Relaxed crystal structures

Ca3SnO (Pm-3m), relaxed in r2SCANh:
{"group": "Pm-3m", "cell": {"a": 4.817}, "sites": [["Sn", "1a", 0, 0, 0], ["O", "1b", 0.5, 0.5, 0.5], ["Ca", "3c", 0, 0.5, 0.5]]}

Ca3SnO (P63/mmc), relaxed in r2SCAN:
{"group": "P6_3/mmc", "cell": {"a": 6.832, "c": 11.229}, "sites": [["Sn", "2a", 0, 0, 0], ["Sn", "2c", "1/3", "2/3", 0.25], ["O", "4f", "1/3", "2/3", 0.6181], ["Ca", "6g", 0.5, 0, 0], ["Ca", "6h", 0.8262, 0.6524, 0.25]]}

Ca4SnSiO4 (Pmn21), relaxed in r2SCAN:
{"group": "Pmn2_1", "cell": {"a": 5.545, "b": 7.14, "c": 9.295}, "sites": [["Ca", "2a", 0, 0.4691, 0.41], ["Ca", "2a", 0, 0.9572, 0.0599], ["Ca", "2a", 0, 0.7605, 0.6979], ["Ca", "2a", 0, 0.2511, 0.7388], ["Sn", "2a", 0, 0.4977, 0.0752], ["Si", "2a", 0, 0.985, 0.3794], ["O", "2a", 0, 0.7859, 0.4599], ["O", "2a", 0, 0.1489, 0.5006], ["O", "4b", 0.2379, 0.0022, 0.2741]]}

Ca2ZnSn (Fm-3m), relaxed in r2SCAN:
{"group": "Fm-3m", "cell": {"a": 7.517}, "sites": [["Sn", "4a", 0, 0, 0], ["Zn", "4b", 0.5, 0.5, 0.5], ["Ca", "8c", 0.25, 0.25, 0.25]]}

Ca4SnO2 (Pnma), relaxed in r2SCAN:
{"group": "Pnma", "cell": {"a": 12.47, "b": 3.429, "c": 14.863}, "sites": [["Sn", "4c", 0.7676, 0.25, 0.6848], ["O", "4c", 0.4435, 0.25, 0.0782], ["O", "4c", 0.4526, 0.25, 0.5817], ["Ca", "4c", 0.1521, 0.25, 0.1442], ["Ca", "4c", 0.1154, 0.25, 0.4781], ["Ca", "4c", 0.5505, 0.25, 0.8162], ["Ca", "4c", 0.4167, 0.25, 0.4294]]}
